Relaxed structures from a DFT study of gaseous TaF2Cl2; name: dichlorodifluorotantalum

They can include metastable forms and fragments. An ion may have rearranged or come apart. Learned potentials proposed many of the starting structures.

The neutral form of TaF2Cl2 (2 Cl, 2 F and 1 Ta atoms, doublet), relaxed in ωB97X-D3(BJ):
5
pbc="F F F"
Ta 0.029 -0.071 -0.098
F 0.413 -1.832 0.384
F -0.017 0.874 -1.706
Cl 1.755 1.007 0.94
Cl -2.179 0.022 0.48

The cation of TaF2Cl2 (2 Cl, 2 F and 1 Ta atoms, charge +1, singlet), relaxed in ωB97X-D3(BJ):
5
pbc="F F F"
Ta 0.045 -0.078 -0.025
F 0.781 -0.397 -1.646
F 0.304 -1.501 1.061
Cl 0.984 1.701 0.864
Cl -2.114 0.275 -0.254

The anion of TaF2Cl2 (2 Cl, 2 F and 1 Ta atoms, charge -1, singlet), relaxed in ωB97X-D3(BJ):
5
pbc="F F F"
Ta 0.001 -0.002 -0.003
F 0.28 -1.589 1.014
F -0.28 1.587 -1.014
Cl 2.195 0.723 0.526
Cl -2.197 -0.719 -0.523
